Relaxed structures from a DFT study of AlCl3 adsorbed on β-Si3N4(0001) with 6.0 Cl and 6.0 NH per nm²

They can include metastable forms and reference structures, such as a clean host or a free molecule. Learned potentials proposed many of the starting structures, and made any amorphous part.

A slab (AlCl12H27N60Si45), relaxed in r2SCAN+rVV10 with the first 60 atoms held:
145
Lattice="13.1581 0 0 -6.5791 11.3953 0 0 0 30" pbc="T T F"
H 10.907 0.976 5
H 6.859 1.361 5
H 1.971 1.461 5
H 4.328 4.775 5
H 0.28 5.159 5
H 8.55 5.26 5
H -2.251 8.573 5
H 6.859 8.957 5
H 1.971 9.058 5
H 4.546 1.866 5.36
H -0.657 2.727 5.36
H 9.268 3.005 5.359
H -2.033 5.664 5.36
H 5.922 6.525 5.36
H 2.689 6.803 5.359
H 4.546 9.463 5.36
H -0.657 10.323 5.36
H -3.89 10.602 5.359
N 8.772 0 6.197
Si 10.487 0.212 6.197
Si 7.731 1.379 6.197
Si 1.52 2.207 6.197
N -0.203 2.392 6.197
N 4.609 2.426 6.197
N 8.752 2.779 6.197
N 2.193 3.798 6.197
Si 3.908 4.011 6.197
Si 1.152 5.177 6.197
Si 8.099 6.006 6.197
N -1.97 6.225 6.197
N 6.376 6.191 6.197
N 2.173 6.577 6.197
N -4.386 7.597 6.197
Si -2.672 7.809 6.197
Si 7.731 8.975 6.197
Si 1.52 9.804 6.197
N -0.203 9.989 6.197
N 4.609 10.023 6.197
N -4.406 10.375 6.197
N 4.386 0 7.649
N 10.985 1.02 7.649
N 1.97 1.372 7.649
N 6.782 1.406 7.649
Si 5.059 1.591 7.649
Si -1.152 2.42 7.649
Si 9.251 3.586 7.649
N -2.193 3.799 7.649
N 4.406 4.818 7.649
N 0.203 5.205 7.649
N 8.549 5.171 7.649
Si -1.52 5.389 7.649
Si 5.427 6.218 7.649
Si 2.672 7.384 7.649
N 4.386 7.597 7.649
N -2.173 8.617 7.649
N 1.97 8.969 7.649
N 6.782 9.003 7.649
Si 5.059 9.188 7.649
Si -1.152 10.017 7.649
Si -3.908 11.183 7.649
N 8.771 -0.001 9.111
Si 10.49 0.206 9.099
Si 7.736 1.386 9.099
Si 1.513 2.209 9.099
N -0.214 2.388 9.097
N 4.619 2.419 9.098
N 8.755 2.79 9.097
N 2.193 3.799 9.104
Si 3.91 4.004 9.099
Si 1.156 5.182 9.098
Si 8.093 6.008 9.098
N -1.962 6.218 9.097
N 6.365 6.188 9.097
N 2.174 6.59 9.094
N -4.387 7.598 9.104
Si -2.67 7.802 9.098
Si 7.734 8.981 9.1
Si 1.511 9.807 9.091
N -0.214 9.985 9.098
N 4.615 10.014 9.1
N -4.403 10.386 9.097
N 1.984 1.383 10.549
N 4.393 4.823 10.55
N 0.207 5.194 10.55
N 8.564 5.183 10.549
N 1.981 8.978 10.548
N 4.387 0 10.645
N 10.964 1.027 10.55
N 6.788 1.389 10.553
Si 5.07 1.588 10.557
Si -1.159 2.414 10.557
Si 9.252 3.599 10.555
N -2.191 3.8 10.643
Si -1.51 5.388 10.557
Si 5.423 6.21 10.558
Si 2.675 7.388 10.553
N 4.388 7.596 10.647
N -2.188 8.621 10.551
N 6.785 8.989 10.554
Si 5.07 9.186 10.563
Si -1.166 10.009 10.554
Si -3.91 11.193 10.557
N -0.138 2.395 11.918
N 4.578 2.478 11.921
N 8.729 2.726 11.918
N 6.441 6.191 11.921
N -2 6.279 11.921
N 2.157 6.508 11.913
N -0.145 9.995 11.923
N 4.566 10.076 11.927
N -4.433 10.32 11.921
Si 10.472 0.23 12.001
Si 7.73 1.37 12.001
Si 1.54 2.219 11.995
Si 3.888 4.016 11.993
Si 1.155 5.147 11.992
Si 8.12 6.02 11.995
Si -2.691 7.818 11.997
Si 7.737 8.953 11.998
Si 1.528 9.848 11.955
N 8.772 0.004 12.087
N 2.196 3.795 12.057
N -4.384 7.597 12.059
H 2.714 6.669 12.743
H 4.573 1.949 12.784
H -0.594 2.663 12.781
H 9.181 2.996 12.783
H -1.985 5.756 12.788
H 5.984 6.446 12.787
H 4.653 9.583 12.808
H -0.595 10.281 12.784
H -3.98 10.589 12.786
Cl 2.017 8.81 13.75
Cl 10.97 1.128 13.782
Cl 2.047 1.345 13.794
Cl 6.719 1.374 13.791
Cl 4.383 4.904 13.792
Cl 8.629 5.145 13.794
Cl 0.147 5.15 13.791
Cl -2.179 8.698 13.793
Cl 6.723 8.951 13.795
Al 2.143 9.277 16.225
Cl 4.097 10.011 16.323
Cl 0.549 10.579 16.551
Cl 1.868 7.257 16.684

A slab (AlCl12H27N60Si45), relaxed in r2SCAN+rVV10 with the first 60 atoms held:
145
Lattice="13.1581 0 0 -6.5791 11.3953 0 0 0 30" pbc="T T F"
H 10.907 0.976 5
H 6.859 1.361 5
H 1.971 1.461 5
H 4.328 4.775 5
H 0.28 5.159 5
H 8.55 5.26 5
H -2.251 8.573 5
H 6.859 8.957 5
H 1.971 9.058 5
H 4.546 1.866 5.36
H -0.657 2.727 5.36
H 9.268 3.005 5.359
H -2.033 5.664 5.36
H 5.922 6.525 5.36
H 2.689 6.803 5.359
H 4.546 9.463 5.36
H -0.657 10.323 5.36
H -3.89 10.602 5.359
N 8.772 0 6.197
Si 10.487 0.212 6.197
Si 7.731 1.379 6.197
Si 1.52 2.207 6.197
N -0.203 2.392 6.197
N 4.609 2.426 6.197
N 8.752 2.779 6.197
N 2.193 3.798 6.197
Si 3.908 4.011 6.197
Si 1.152 5.177 6.197
Si 8.099 6.006 6.197
N -1.97 6.225 6.197
N 6.376 6.191 6.197
N 2.173 6.577 6.197
N -4.386 7.597 6.197
Si -2.672 7.809 6.197
Si 7.731 8.975 6.197
Si 1.52 9.804 6.197
N -0.203 9.989 6.197
N 4.609 10.023 6.197
N -4.406 10.375 6.197
N 4.386 0 7.649
N 10.985 1.02 7.649
N 1.97 1.372 7.649
N 6.782 1.406 7.649
Si 5.059 1.591 7.649
Si -1.152 2.42 7.649
Si 9.251 3.586 7.649
N -2.193 3.799 7.649
N 4.406 4.818 7.649
N 0.203 5.205 7.649
N 8.549 5.171 7.649
Si -1.52 5.389 7.649
Si 5.427 6.218 7.649
Si 2.672 7.384 7.649
N 4.386 7.597 7.649
N -2.173 8.617 7.649
N 1.97 8.969 7.649
N 6.782 9.003 7.649
Si 5.059 9.188 7.649
Si -1.152 10.017 7.649
Si -3.908 11.183 7.649
N 8.772 -0.001 9.104
Si 10.488 0.205 9.098
Si 7.736 1.383 9.098
Si 1.511 2.208 9.1
N -0.214 2.389 9.097
N 4.619 2.418 9.101
N 8.754 2.789 9.096
N 2.194 3.798 9.11
Si 3.909 4.002 9.093
Si 1.156 5.182 9.099
Si 8.091 6.008 9.099
N -1.961 6.218 9.096
N 6.363 6.184 9.096
N 2.179 6.585 9.099
N -4.387 7.597 9.104
Si -2.67 7.803 9.099
Si 7.736 8.982 9.099
Si 1.512 9.805 9.1
N -0.215 9.986 9.098
N 4.617 10.015 9.097
N -4.404 10.389 9.098
N 10.969 1.026 10.549
N 0.206 5.184 10.549
N 4.386 0.001 10.649
N 1.981 1.386 10.555
N 6.788 1.391 10.551
Si 5.075 1.584 10.559
Si -1.165 2.416 10.554
Si 9.247 3.596 10.557
N 10.962 3.801 10.64
N 4.392 4.822 10.551
N 8.554 5.179 10.551
Si -1.512 5.386 10.556
Si 5.422 6.217 10.556
Si 2.669 7.394 10.559
N 4.387 7.597 10.648
N -2.191 8.624 10.55
N 1.982 8.978 10.552
N 6.786 8.988 10.551
Si 5.07 9.187 10.558
Si -1.159 10.009 10.559
Si -3.91 11.194 10.559
N -0.151 2.402 11.919
N 4.58 2.476 11.932
N 8.727 2.723 11.92
N 6.438 6.203 11.92
N -2.008 6.278 11.917
N 2.148 6.513 11.922
N -0.14 9.99 11.922
N 4.58 10.078 11.921
N -4.435 10.323 11.924
Si 10.467 0.222 11.994
Si 7.739 1.355 11.996
Si 1.522 2.211 12.003
Si 3.865 3.995 11.96
Si 1.144 5.156 11.998
Si 8.12 6.021 11.995
Si -2.694 7.819 11.995
Si 7.736 8.956 11.994
Si 1.539 9.82 11.995
N 2.187 3.795 12.082
N -4.387 7.599 12.058
N 2.196 11.393 12.054
H 4.561 1.944 12.795
H -0.612 2.653 12.784
H 9.171 2.997 12.787
H -2.008 5.751 12.781
H 6.021 6.602 12.752
H 2.528 6.841 12.802
H 4.588 9.555 12.788
H -0.597 10.251 12.787
H -3.975 10.584 12.787
Cl 10.968 1.097 13.795
Cl 2.016 1.339 13.797
Cl 6.73 1.356 13.788
Cl 4.453 4.964 13.77
Cl 8.62 5.146 13.795
Cl 0.124 5.154 13.783
Cl -2.19 8.696 13.794
Cl 2.05 8.943 13.796
Cl 6.72 8.94 13.794
Cl 4.44 2.231 16.209
Al 4.218 4.308 16.212
Cl 2.325 5.085 16.612
Cl 5.872 5.472 16.737

A slab (Cl9H27N60Si45), relaxed in r2SCAN+rVV10 with the first 60 atoms held:
141
Lattice="13.1581 0 0 -6.5791 11.3953 0 0 0 26" pbc="T T F"
H 10.907 0.976 5
H 6.859 1.361 5
H 1.971 1.461 5
H 4.328 4.775 5
H 0.28 5.159 5
H 8.55 5.26 5
H -2.251 8.573 5
H 6.859 8.957 5
H 1.971 9.058 5
H 4.546 1.866 5.36
H -0.657 2.727 5.36
H 9.268 3.005 5.359
H -2.033 5.664 5.36
H 5.922 6.525 5.36
H 2.689 6.803 5.359
H 4.546 9.463 5.36
H -0.657 10.323 5.36
H -3.89 10.602 5.359
N 8.772 0 6.197
Si 10.487 0.212 6.197
Si 7.731 1.379 6.197
Si 1.52 2.207 6.197
N -0.203 2.392 6.197
N 4.609 2.426 6.197
N 8.752 2.779 6.197
N 2.193 3.798 6.197
Si 3.908 4.011 6.197
Si 1.152 5.177 6.197
Si 8.099 6.006 6.197
N -1.97 6.225 6.197
N 6.376 6.191 6.197
N 2.173 6.577 6.197
N -4.386 7.597 6.197
Si -2.672 7.809 6.197
Si 7.731 8.975 6.197
Si 1.52 9.804 6.197
N -0.203 9.989 6.197
N 4.609 10.023 6.197
N -4.406 10.375 6.197
N 4.386 0 7.649
N 10.985 1.02 7.649
N 1.97 1.372 7.649
N 6.782 1.406 7.649
Si 5.059 1.591 7.649
Si -1.152 2.42 7.649
Si 9.251 3.586 7.649
N -2.193 3.799 7.649
N 4.406 4.818 7.649
N 0.203 5.205 7.649
N 8.549 5.171 7.649
Si -1.52 5.389 7.649
Si 5.427 6.218 7.649
Si 2.672 7.384 7.649
N 4.386 7.597 7.649
N -2.173 8.617 7.649
N 1.97 8.969 7.649
N 6.782 9.003 7.649
Si 5.059 9.188 7.649
Si -1.152 10.017 7.649
Si -3.908 11.183 7.649
N 8.772 0 9.105
Si 10.488 0.206 9.098
Si 7.736 1.384 9.098
Si 1.513 2.209 9.098
N -0.215 2.388 9.098
N 4.618 2.419 9.098
N 8.755 2.79 9.098
N 2.193 3.798 9.105
Si 3.909 4.004 9.099
Si 1.156 5.182 9.098
Si 8.092 6.008 9.099
N -1.962 6.217 9.098
N 6.365 6.187 9.098
N 2.176 6.588 9.098
N -4.386 7.597 9.105
Si -2.67 7.803 9.098
Si 7.736 8.98 9.098
Si 1.513 9.806 9.098
N -0.214 9.985 9.098
N 4.617 10.016 9.098
N -4.404 10.387 9.098
N 4.386 0 10.648
N 10.967 1.026 10.55
N 1.983 1.384 10.55
N 6.786 1.389 10.55
Si 5.069 1.587 10.558
Si -1.16 2.413 10.558
Si 9.248 3.596 10.558
N -2.193 3.798 10.648
N 4.389 4.824 10.55
N 0.206 5.187 10.551
N 8.562 5.182 10.551
Si -1.51 5.386 10.558
Si 5.419 6.211 10.558
Si 2.669 7.395 10.558
N 4.386 7.597 10.648
N -2.19 8.623 10.55
N 1.983 8.98 10.551
N 6.785 8.985 10.55
Si 5.069 9.184 10.558
Si -1.16 10.01 10.558
Si -3.91 11.193 10.558
N -0.141 2.39 11.922
N 4.579 2.481 11.922
N 8.72 2.724 11.923
N 6.438 6.189 11.922
N -2 6.279 11.922
N 2.141 6.524 11.922
N -0.142 9.988 11.922
N 4.579 10.077 11.922
N -4.438 10.322 11.922
Si 10.464 0.22 11.993
Si 7.734 1.355 11.992
Si 1.538 2.222 11.993
Si 3.886 4.019 11.993
Si 1.155 5.154 11.993
Si 8.116 6.02 11.993
Si -2.694 7.818 11.993
Si 7.735 8.953 11.992
Si 1.537 9.819 11.993
N 8.772 0 12.06
N 2.193 3.798 12.06
N -4.386 7.597 12.06
H 4.579 1.953 12.786
H -0.598 2.654 12.786
H 9.178 2.988 12.786
H -2.001 5.752 12.786
H 5.981 6.454 12.786
H 2.597 6.788 12.786
H 4.585 9.552 12.788
H -0.599 10.25 12.786
H -3.984 10.587 12.786
Cl 10.966 1.098 13.797
Cl 2.048 1.348 13.796
Cl 6.722 1.349 13.796
Cl 4.387 4.898 13.796
Cl 0.143 5.148 13.796
Cl 8.628 5.148 13.797
Cl -2.194 8.697 13.796
Cl 2.047 8.945 13.797
Cl 6.723 8.946 13.796
